Relaxed crystal structures

LaMn2 (P4/nmm), relaxed in r2SCAN+rVV10:
{"group": "P4/nmm", "origin": 2, "cell": {"a": 4.247, "c": 7.833}, "sites": [["La", "2c", 0.25, 0.25, 0.3386], ["Mn", "2a", 0.75, 0.25, 0], ["Mn", "2c", 0.25, 0.25, 0.8136]]}

LaMnBi (P21/m), relaxed in r2SCAN+rVV10:
{"group": "P2_1/m", "cell": {"a": 4.563, "b": 4.446, "c": 8.081, "beta": 93.07}, "sites": [["La", "2e", 0.2371, 0.25, 0.3394], ["Mn", "2e", 0.7879, 0.25, 0.9986], ["Bi", "2e", 0.2752, 0.25, 0.7703]]}

LaFeAl (P4/nmm), relaxed in r2SCAN+rVV10:
{"group": "P4/nmm", "origin": 2, "cell": {"a": 4.091, "c": 7.773}, "sites": [["La", "2c", 0.25, 0.25, 0.3297], ["Al", "2a", 0.75, 0.25, 0], ["Fe", "2c", 0.25, 0.25, 0.799]]}

LaMnB (P4/nmm), relaxed in r2SCAN+rVV10:
{"group": "P4/nmm", "origin": 2, "cell": {"a": 3.635, "c": 8.766}, "sites": [["La", "2c", 0.25, 0.25, 0.292], ["Mn", "2a", 0.75, 0.25, 0], ["B", "2c", 0.25, 0.25, 0.8774]]}
